Relaxed structures from a DFT study of F on O's site in amorphous In-Ga-Zn oxide (In:Ga:Zn = 1:4:1)

They can include metastable forms and reference structures, such as a clean host or a free molecule. Learned potentials proposed many of the starting structures, and made any amorphous part.

A periodic cell (FGa48In12O101Zn12, charge +1), relaxed in r2SCAN:
174
Lattice="12.821 0 0 0 12.821 0 0 0 12.821" pbc="T T T"
O 6.022 4.937 0.117
O 10.893 1.587 0.245
Ga 4.462 1.274 0.294
O 11.912 11.458 0.284
O 6.269 1.86 0.542
O 0.267 7.793 0.528
O 10.458 8.993 0.498
In 3.651 11.188 0.471
O 8.772 3.787 0.586
O 1.401 4.855 0.597
Ga 12.692 1.57 0.722
In 4.548 6.366 0.72
O 10.62 6.238 0.845
O 2.78 7.412 0.808
Ga 6.925 3.57 0.939
Zn 7.693 7.365 0.862
O 3.448 2.773 1.222
O 7.678 9.328 1.16
O 1.718 10.378 1.249
Ga 7.42 0.542 1.385
Ga 11.533 7.749 1.561
O 3.84 0.122 1.667
O 0.732 0.26 1.711
Ga 9.536 5.063 1.752
O 5.939 7.502 1.824
Ga 1.477 8.61 1.802
Ga 9.344 9.732 1.765
Ga 0.133 11.24 1.854
Zn 10.075 2.216 1.972
O 0.078 2.885 2.099
O 4.507 10.142 2.12
Ga 6.139 9.318 2.233
Ga 0.586 4.691 2.256
Zn 2.38 1.043 2.481
O 8.335 1.676 2.482
O 8.282 6.219 2.451
O 12.423 9.274 2.455
O 6.567 12.329 2.615
O 6.617 3.83 2.745
O 9.446 11.285 2.735
O 4.278 5.534 2.787
O 12.489 6.245 2.777
O 10.415 3.951 2.878
Zn 3.567 3.712 2.961
Zn 6.29 5.725 3.018
O 10.05 8.506 3.1
O 11.077 1.049 3.158
Zn 5.17 0.539 3.614
O 1.792 4.468 3.608
O 1.81 8.037 3.57
O 12.177 11.448 3.638
Ga 12.567 1.946 3.669
Ga 7.809 11.527 3.727
Ga 7.543 2.632 3.843
O 6.952 9.87 3.842
Ga 3.82 10.398 3.837
O 3.679 1.935 3.869
Ga 11.336 9.644 4.019
In 3.353 6.801 4.172
O 2.035 10.904 4.172
Ga 10.496 12.438 4.165
In 8.755 7.149 4.273
O 1.258 1.024 4.352
Ga 12.215 6.722 4.511
O 4.345 8.704 4.49
Ga 10.368 4.166 4.736
O 6.582 6.635 4.688
O 4.54 11.837 4.741
O 6.402 1.597 4.78
O 10.485 6.083 4.77
Ga 0.651 12.146 4.901
O 8.766 12.61 4.859
O 12.087 3.116 5.029
O 8.64 3.494 5.027
O 12.231 8.428 5.157
In 1.317 9.311 5.299
Zn 1.099 4.324 5.403
Ga 2.895 1.632 5.504
In 6.238 8.738 5.515
O 10.502 10.488 5.494
O 11.681 0.242 5.674
O 8.297 8.394 5.807
O 2.701 5.807 5.909
O 0.074 5.975 6.159
Ga 6.177 5.801 6.319
Zn 5.767 2.447 6.373
O 2.284 3.121 6.426
O 5.106 4.308 6.369
O 0.445 11.021 6.383
Ga 4.896 12.013 6.533
F 1.982 0.178 6.58
Ga 11.541 1.973 6.574
O 4.321 1.063 6.676
O 10.489 4.279 6.656
O 2.432 8.365 6.748
In 8.336 0.416 6.859
O 7.814 5.33 6.898
O 5.128 9.98 6.92
O 6.684 12.054 6.893
O 9.78 1.876 6.995
Ga 8.767 3.52 7.037
O 5.377 7.312 7.022
Ga 11.359 11.514 6.963
In 9.785 9.028 7.051
Ga 3.465 4.487 7.191
Ga 11.314 5.77 7.259
Ga 1.545 6.796 7.29
Ga 4.097 8.527 7.548
O 7.287 2.365 7.613
O 12.661 2.607 7.839
O 10.037 6.991 7.829
O 9.696 11.949 7.818
O 11.342 9.945 8.137
Ga 1.194 12.303 8.153
O 12.252 12.701 8.222
Zn 1.72 2.548 8.367
O 2.537 5.657 8.401
O 8.282 9.651 8.399
Ga 8.591 5.931 8.453
O 0.383 7.761 8.457
In 6.393 10.785 8.588
O 4.456 11.868 8.638
Zn 4.269 1.058 8.727
O 3.658 3.252 8.718
O 12.115 5.266 8.808
O 1.509 10.69 8.943
O 8.783 4.145 8.959
Ga 0.086 9.486 8.96
O 2.223 0.743 9.174
O 3.801 8.803 9.316
Ga 7.274 2.996 9.448
Ga 12.099 3.567 9.439
Ga 9.236 11.242 9.504
O 7.619 6.867 9.683
O 7.582 12.081 9.696
Ga 11.497 0.498 9.777
O 5.673 1.806 9.878
O 11.018 2.218 10.017
O 1.067 3.506 10.018
Zn 12.41 6.755 9.973
Ga 8.021 8.634 9.964
Ga 2.091 5.029 10.078
In 3.281 10.826 10.059
O 6.13 4.372 10.171
O 6.387 9.429 10.251
Ga 4.542 3.298 10.398
O 10.354 12.205 10.636
O 9.313 9.722 10.743
Ga 4.885 8.558 10.82
O 12.497 9.838 10.827
O 0.109 0.194 10.894
O 8.073 2.135 10.882
O 1.269 6.436 10.903
O 10.928 7.441 10.932
Ga 1.865 0.945 11.067
In 6.866 0.414 11.24
Ga 6.689 5.797 11.242
O 10.851 4.588 11.257
O 3.37 4.536 11.374
O 3.51 1.948 11.53
Ga 10.88 9.177 11.538
In 9.813 2.878 11.629
O 5.301 7.009 11.616
Ga 0.319 11.369 11.704
O 2.193 11.905 11.668
O 3.919 9.795 11.758
Ga 10.098 6.105 11.869
O 8.263 6.416 12.132
O 5.107 12.544 12.18
O 1.118 2.128 12.35
Ga 2.437 3.414 12.63
Zn 10.234 12.496 12.579
Ga 1.423 6.565 12.684
O 8.324 12.686 12.802

A periodic cell (FGa48In12O101Zn12, charge +1), relaxed in HSE06:
174
Lattice="12.821 0 0 0 12.821 0 0 0 12.821" pbc="T T T"
O 6.007 4.962 0.142
O 10.89 1.601 0.243
Ga 4.468 1.264 0.283
O 11.93 11.476 0.278
O 0.274 7.773 0.54
O 10.468 9.021 0.491
In 3.654 11.181 0.459
O 6.258 1.881 0.558
O 8.75 3.806 0.588
O 1.411 4.844 0.606
Ga 12.69 1.578 0.714
In 4.554 6.396 0.736
O 2.78 7.407 0.794
O 10.588 6.269 0.867
Zn 7.689 7.37 0.881
Ga 6.912 3.588 0.95
O 3.441 2.765 1.224
O 7.686 9.332 1.177
O 1.723 10.376 1.254
Ga 7.411 0.567 1.386
O 3.814 0.11 1.62
Ga 11.531 7.763 1.552
O 0.722 0.279 1.723
Ga 9.521 5.067 1.756
O 5.933 7.519 1.835
Ga 1.475 8.61 1.8
Ga 9.352 9.733 1.767
Ga 0.145 11.252 1.843
Zn 10.079 2.214 1.985
O 0.04 2.886 2.093
O 4.517 10.158 2.12
Ga 6.144 9.332 2.238
Ga 0.586 4.677 2.258
O 12.428 9.268 2.446
Zn 2.391 1.046 2.469
O 8.327 1.697 2.483
O 8.277 6.226 2.467
O 6.575 12.356 2.626
O 9.448 11.278 2.742
O 6.611 3.844 2.755
O 4.265 5.556 2.807
O 12.504 6.227 2.789
O 10.391 3.957 2.882
Zn 3.564 3.715 2.957
Zn 6.282 5.737 3.034
O 10.06 8.508 3.095
O 11.072 1.035 3.167
O 1.777 4.405 3.605
O 1.838 8.051 3.562
O 12.189 11.438 3.628
Zn 5.192 0.548 3.659
Ga 12.566 1.934 3.661
Ga 7.813 11.53 3.718
Ga 7.544 2.651 3.846
O 6.94 9.887 3.846
Ga 3.833 10.404 3.838
O 3.676 1.917 3.87
Ga 11.35 9.639 4.011
In 3.368 6.83 4.188
O 2.052 10.9 4.186
Ga 10.498 12.421 4.17
In 8.767 7.154 4.27
O 1.25 1.018 4.361
Ga 12.21 6.715 4.51
O 4.359 8.713 4.498
Ga 10.362 4.164 4.737
O 6.597 6.642 4.702
O 6.41 1.626 4.794
O 10.482 6.084 4.769
O 4.551 11.833 4.755
Ga 0.652 12.137 4.893
O 8.768 12.59 4.866
O 12.067 3.099 5.018
O 8.638 3.5 5.034
O 12.258 8.425 5.132
In 1.327 9.312 5.292
Zn 1.109 4.329 5.403
Ga 2.892 1.627 5.503
In 6.25 8.74 5.515
O 10.517 10.479 5.485
O 11.675 0.226 5.673
O 8.308 8.412 5.781
O 2.694 5.815 5.898
O 0.068 5.976 6.163
Ga 6.18 5.809 6.326
Zn 5.771 2.454 6.396
O 2.293 3.122 6.423
O 5.105 4.323 6.379
O 0.449 11.016 6.37
Ga 11.534 1.96 6.548
Ga 4.906 12.015 6.542
F 1.977 0.18 6.591
O 4.318 1.06 6.677
O 10.484 4.28 6.651
O 2.433 8.366 6.744
In 8.351 0.408 6.853
O 7.803 5.326 6.915
O 5.15 9.983 6.922
O 6.681 12.087 6.931
O 9.778 1.873 6.985
Ga 8.766 3.518 7.042
O 5.375 7.322 7.01
Ga 11.365 11.501 6.957
In 9.771 9.034 7.05
Ga 3.464 4.491 7.188
Ga 11.305 5.768 7.257
Ga 1.542 6.801 7.29
Ga 4.103 8.539 7.539
O 7.296 2.364 7.625
O 12.664 2.573 7.813
O 10.027 6.991 7.811
O 9.695 11.934 7.815
O 11.35 9.924 8.108
Ga 1.188 12.302 8.158
O 12.247 12.68 8.228
Zn 1.736 2.535 8.355
O 2.525 5.649 8.389
O 8.268 9.648 8.381
Ga 8.593 5.928 8.457
O 0.389 7.75 8.473
In 6.395 10.793 8.594
O 4.451 11.85 8.641
Zn 4.276 1.04 8.736
O 3.666 3.259 8.714
O 12.074 5.248 8.813
O 1.501 10.684 8.935
O 8.781 4.144 8.956
Ga 0.08 9.476 8.954
O 2.223 0.735 9.175
O 3.805 8.803 9.307
Ga 12.116 3.536 9.386
Ga 7.281 2.995 9.456
Ga 9.235 11.248 9.506
O 7.632 6.866 9.688
O 7.581 12.062 9.718
Ga 11.498 0.503 9.774
O 5.677 1.806 9.881
Ga 8.014 8.635 9.942
O 11.03 2.224 10.022
O 1.068 3.498 9.983
Zn 12.405 6.726 9.984
In 3.266 10.809 10.043
Ga 2.093 5.013 10.069
O 6.139 4.362 10.202
O 6.383 9.423 10.233
Ga 4.545 3.29 10.391
O 10.353 12.214 10.632
O 9.32 9.713 10.709
Ga 4.886 8.562 10.812
O 12.484 9.841 10.815
O 0.115 0.192 10.88
O 8.086 2.127 10.879
O 1.263 6.401 10.912
O 10.929 7.434 10.948
Ga 1.871 0.934 11.067
In 6.883 0.412 11.244
O 10.812 4.603 11.3
Ga 6.676 5.803 11.257
O 3.361 4.508 11.36
O 3.512 1.932 11.53
Ga 10.873 9.171 11.526
In 9.811 2.889 11.628
O 5.289 7.017 11.617
O 2.187 11.89 11.649
O 3.929 9.812 11.739
Ga 0.312 11.37 11.686
Ga 10.073 6.119 11.89
O 8.242 6.434 12.139
O 5.141 12.549 12.185
O 1.119 2.124 12.341
Ga 2.441 3.403 12.63
Zn 10.233 12.518 12.572
Ga 1.426 6.549 12.688
O 8.319 12.702 12.815

A periodic cell (FGa48In12O101Zn12, charge -1), relaxed in r2SCAN:
174
Lattice="12.821 0 0 0 12.821 0 0 0 12.821" pbc="T T T"
O 6.107 4.958 0.136
O 10.888 1.571 0.19
O 11.863 11.374 0.204
Ga 4.462 1.294 0.406
In 3.645 11.21 0.448
O 0.301 7.761 0.486
O 10.454 8.933 0.514
O 6.276 1.894 0.558
O 8.822 3.766 0.59
O 1.402 4.849 0.649
Ga 12.696 1.561 0.654
In 4.533 6.265 0.688
O 10.688 6.186 0.838
O 2.808 7.375 0.787
Zn 7.69 7.315 0.851
Ga 6.973 3.57 0.957
O 7.678 9.274 1.137
O 1.713 10.357 1.195
O 3.471 2.781 1.341
Ga 7.4 0.537 1.372
Ga 11.582 7.715 1.546
O 0.705 0.202 1.585
O 3.777 0.118 1.733
Ga 9.56 5.066 1.758
O 5.917 7.436 1.815
Ga 1.52 8.594 1.75
Ga 9.335 9.699 1.773
Ga 0.108 11.204 1.77
Zn 10.021 2.229 1.896
O 12.776 2.89 2.034
O 4.518 10.107 2.059
Ga 6.13 9.255 2.198
Ga 0.543 4.666 2.271
O 8.31 6.231 2.445
O 12.442 9.24 2.422
O 8.297 1.685 2.48
Zn 2.307 0.956 2.603
O 6.513 12.363 2.6
O 9.371 11.284 2.701
O 6.654 3.857 2.753
O 4.23 5.461 2.827
O 12.511 6.263 2.79
O 10.385 3.941 2.906
Zn 6.254 5.721 3.021
O 10.964 1.023 3.093
O 10.054 8.522 3.129
Zn 3.471 3.61 3.155
O 1.873 8.08 3.524
Ga 12.4 1.994 3.618
O 12.123 11.427 3.554
Zn 5.101 0.592 3.683
O 1.675 4.351 3.659
Ga 7.721 11.511 3.694
O 6.972 9.801 3.792
Ga 3.864 10.436 3.773
Ga 7.534 2.64 3.86
Ga 11.377 9.632 4.01
O 3.539 1.831 4.124
O 2.076 10.983 4.059
Ga 10.409 12.412 4.116
O 1.06 1.036 4.196
In 3.39 6.831 4.168
In 8.751 7.168 4.274
Ga 12.235 6.739 4.528
O 4.354 8.743 4.489
O 6.582 6.628 4.686
O 4.775 11.742 4.672
O 6.374 1.637 4.803
Ga 10.345 4.19 4.766
O 10.493 6.114 4.75
Ga 0.59 12.178 4.763
O 8.686 12.556 4.857
O 12.001 3.108 5.04
O 8.611 3.526 5.04
O 12.335 8.459 5.136
In 1.429 9.391 5.244
Zn 1.067 4.261 5.484
In 6.24 8.741 5.522
O 10.522 10.48 5.472
O 11.582 0.236 5.606
Ga 2.68 1.405 5.831
O 8.291 8.399 5.824
O 2.675 5.842 5.863
O 0.057 5.989 6.177
Ga 6.156 5.789 6.32
O 0.47 11.097 6.267
Zn 5.675 2.411 6.417
O 5.082 4.307 6.429
O 2.31 3.171 6.543
Ga 4.848 11.931 6.499
Ga 11.535 1.917 6.606
O 10.431 4.355 6.674
O 2.453 8.413 6.726
In 8.291 0.43 6.848
O 4.339 0.993 6.834
O 7.793 5.353 6.915
F 3.089 11.335 6.905
Ga 11.371 11.584 6.935
O 9.751 1.893 6.97
Ga 8.745 3.537 7.044
O 5.327 7.286 6.99
In 9.785 9.081 7.042
O 5.265 9.937 7.008
O 6.612 12.118 7.005
Ga 3.435 4.581 7.222
Ga 11.306 5.808 7.285
Ga 1.518 6.876 7.256
O 7.265 2.401 7.621
Ga 4.11 8.554 7.56
Ga 1.428 12.407 7.655
O 12.619 2.747 7.79
O 10.027 7.046 7.821
O 9.696 11.984 7.778
O 11.347 10.026 8.105
O 12.363 12.807 8.089
Zn 1.673 2.517 8.381
O 2.502 5.793 8.372
Ga 8.602 5.96 8.446
O 0.385 7.866 8.436
O 8.328 9.682 8.444
In 6.42 10.807 8.683
O 12.078 5.343 8.846
Zn 4.323 0.891 8.851
Ga 0.108 9.61 8.914
O 1.415 10.901 8.904
O 3.555 3.597 8.954
O 8.784 4.173 8.973
O 4.645 11.822 9.141
O 2.324 0.817 9.187
O 3.8 8.773 9.332
Ga 7.274 3.017 9.45
Ga 12.088 3.635 9.461
Ga 9.305 11.255 9.481
Ga 11.618 0.516 9.679
O 7.654 6.895 9.694
O 7.668 12.095 9.749
O 5.666 1.847 9.888
O 11.035 2.215 9.953
O 1.05 3.518 10.017
Ga 2.246 4.932 10.019
Zn 12.554 6.82 9.974
Ga 8.077 8.658 10.011
In 3.151 10.769 10.043
O 6.168 4.389 10.216
O 6.441 9.416 10.335
Ga 4.582 3.319 10.498
O 10.467 12.214 10.557
Ga 4.896 8.583 10.847
O 9.394 9.735 10.764
O 12.548 9.852 10.808
O 0.12 0.29 10.939
O 8.063 2.137 10.878
O 1.374 6.355 10.875
Ga 1.913 0.981 11.049
O 11.035 7.441 10.963
In 6.835 0.411 11.238
O 10.887 4.552 11.24
Ga 6.743 5.83 11.238
O 3.424 4.577 11.533
O 3.574 1.974 11.618
In 9.831 2.844 11.573
O 5.343 7.021 11.63
Ga 10.956 9.183 11.572
Ga 0.319 11.424 11.65
O 2.189 11.935 11.677
O 3.865 9.773 11.767
Ga 10.179 6.093 11.854
O 8.338 6.404 12.123
O 5.169 12.565 12.34
O 1.174 2.159 12.361
Zn 10.232 12.496 12.493
Ga 2.479 3.422 12.729
Ga 1.461 6.518 12.651
O 8.332 12.714 12.787

A periodic cell (FGa48In12O101Zn12, charge -1), relaxed in HSE06:
174
Lattice="12.821 0 0 0 12.821 0 0 0 12.821" pbc="T T T"
O 10.887 1.589 0.189
O 6.088 4.984 0.158
O 11.875 11.389 0.205
Ga 4.463 1.29 0.396
In 3.65 11.208 0.438
O 0.308 7.744 0.499
O 10.464 8.957 0.509
Ga 12.696 1.573 0.648
O 6.266 1.913 0.573
O 8.798 3.783 0.593
O 1.407 4.843 0.654
In 4.545 6.308 0.71
O 2.807 7.371 0.776
O 10.657 6.214 0.856
Zn 7.691 7.326 0.868
Ga 6.957 3.59 0.966
O 7.687 9.285 1.154
O 1.716 10.357 1.203
O 3.474 2.783 1.333
Ga 7.391 0.561 1.373
Ga 11.582 7.725 1.54
O 0.693 0.217 1.589
O 3.754 0.112 1.691
Ga 9.543 5.071 1.759
O 5.919 7.46 1.827
Ga 1.515 8.595 1.751
Ga 9.346 9.701 1.777
Ga 0.116 11.215 1.764
Zn 10.023 2.231 1.907
O 12.757 2.893 2.033
O 4.527 10.124 2.061
Ga 6.137 9.275 2.204
Ga 0.542 4.66 2.27
O 12.443 9.236 2.416
O 8.292 1.703 2.482
O 8.308 6.241 2.46
Zn 2.31 0.944 2.605
O 6.525 12.385 2.611
O 9.378 11.276 2.714
O 6.65 3.872 2.761
O 4.228 5.49 2.843
O 12.514 6.249 2.798
O 10.367 3.949 2.904
Zn 6.252 5.736 3.037
O 10.959 1.013 3.103
Zn 3.472 3.614 3.138
O 10.061 8.524 3.127
O 1.891 8.089 3.518
Ga 12.4 1.98 3.61
O 1.673 4.325 3.648
O 12.134 11.419 3.55
Zn 5.116 0.6 3.715
Ga 7.728 11.517 3.689
O 6.96 9.821 3.8
Ga 3.873 10.435 3.776
Ga 7.534 2.658 3.859
Ga 11.384 9.63 4.006
O 3.531 1.816 4.122
O 2.088 10.971 4.073
Ga 10.413 12.402 4.126
O 1.05 1.023 4.196
In 3.392 6.848 4.18
In 8.762 7.173 4.274
Ga 12.228 6.736 4.526
O 4.366 8.743 4.491
O 6.601 6.634 4.701
O 4.775 11.743 4.679
O 6.377 1.664 4.807
Ga 10.338 4.187 4.761
O 10.49 6.113 4.753
Ga 0.594 12.168 4.763
O 8.69 12.543 4.865
O 11.982 3.096 5.024
O 8.609 3.533 5.043
O 12.351 8.457 5.114
In 1.431 9.386 5.241
Zn 1.101 4.283 5.476
In 6.249 8.739 5.519
O 10.533 10.475 5.471
O 11.579 0.226 5.614
Ga 2.689 1.396 5.837
O 8.301 8.418 5.802
O 2.669 5.846 5.855
O 0.052 5.994 6.177
Ga 6.158 5.798 6.328
O 0.476 11.09 6.259
Zn 5.684 2.418 6.432
O 5.081 4.321 6.436
O 2.318 3.169 6.54
Ga 4.858 11.933 6.501
Ga 11.517 1.923 6.569
O 10.429 4.347 6.667
O 2.454 8.408 6.717
In 8.303 0.416 6.847
O 4.346 0.992 6.837
O 7.783 5.348 6.93
F 3.108 11.331 6.911
Ga 11.376 11.574 6.939
O 9.742 1.887 6.956
Ga 8.741 3.534 7.045
O 5.324 7.296 6.979
In 9.776 9.085 7.041
O 5.286 9.937 7.003
O 6.613 12.136 7.029
Ga 3.436 4.579 7.224
Ga 11.297 5.802 7.275
Ga 1.516 6.88 7.261
Ga 4.114 8.569 7.549
O 7.271 2.398 7.631
Ga 1.423 12.396 7.656
O 12.615 2.701 7.77
O 10.018 7.041 7.799
O 9.697 11.975 7.785
O 11.353 10.004 8.082
O 12.367 12.766 8.108
Zn 1.684 2.499 8.367
O 2.49 5.781 8.363
Ga 8.605 5.952 8.448
O 8.322 9.683 8.431
O 0.391 7.856 8.451
In 6.419 10.812 8.687
O 12.038 5.322 8.844
Zn 4.329 0.875 8.858
O 3.564 3.601 8.947
Ga 0.103 9.602 8.914
O 1.423 10.878 8.896
O 8.78 4.168 8.965
O 4.645 11.807 9.149
O 2.327 0.809 9.194
O 3.805 8.777 9.321
Ga 12.1 3.603 9.406
Ga 7.278 3.015 9.458
Ga 9.3 11.259 9.488
Ga 11.62 0.514 9.68
O 7.67 6.891 9.698
O 7.662 12.075 9.771
O 5.67 1.848 9.895
O 11.045 2.215 9.961
O 1.047 3.512 9.979
Ga 2.243 4.919 10.011
Zn 12.542 6.789 9.976
Ga 8.071 8.657 9.99
In 3.148 10.764 10.036
O 6.177 4.378 10.247
O 6.437 9.405 10.313
Ga 4.58 3.313 10.492
O 10.463 12.22 10.557
O 9.397 9.723 10.738
Ga 4.894 8.586 10.836
O 12.533 9.858 10.801
O 0.122 0.287 10.936
O 8.077 2.128 10.873
O 1.363 6.326 10.881
O 11.032 7.433 10.976
Ga 1.916 0.97 11.051
In 6.85 0.411 11.244
O 10.846 4.565 11.271
Ga 6.729 5.836 11.253
O 3.411 4.55 11.512
O 3.574 1.958 11.617
In 9.83 2.853 11.571
O 5.332 7.03 11.631
Ga 10.948 9.176 11.56
Ga 0.312 11.423 11.644
O 2.183 11.921 11.667
O 3.875 9.787 11.754
Ga 10.154 6.104 11.872
O 8.317 6.421 12.131
O 5.197 12.57 12.345
O 1.175 2.16 12.352
Zn 10.234 12.517 12.49
Ga 2.482 3.416 12.726
Ga 1.464 6.506 12.652
O 8.33 12.73 12.8
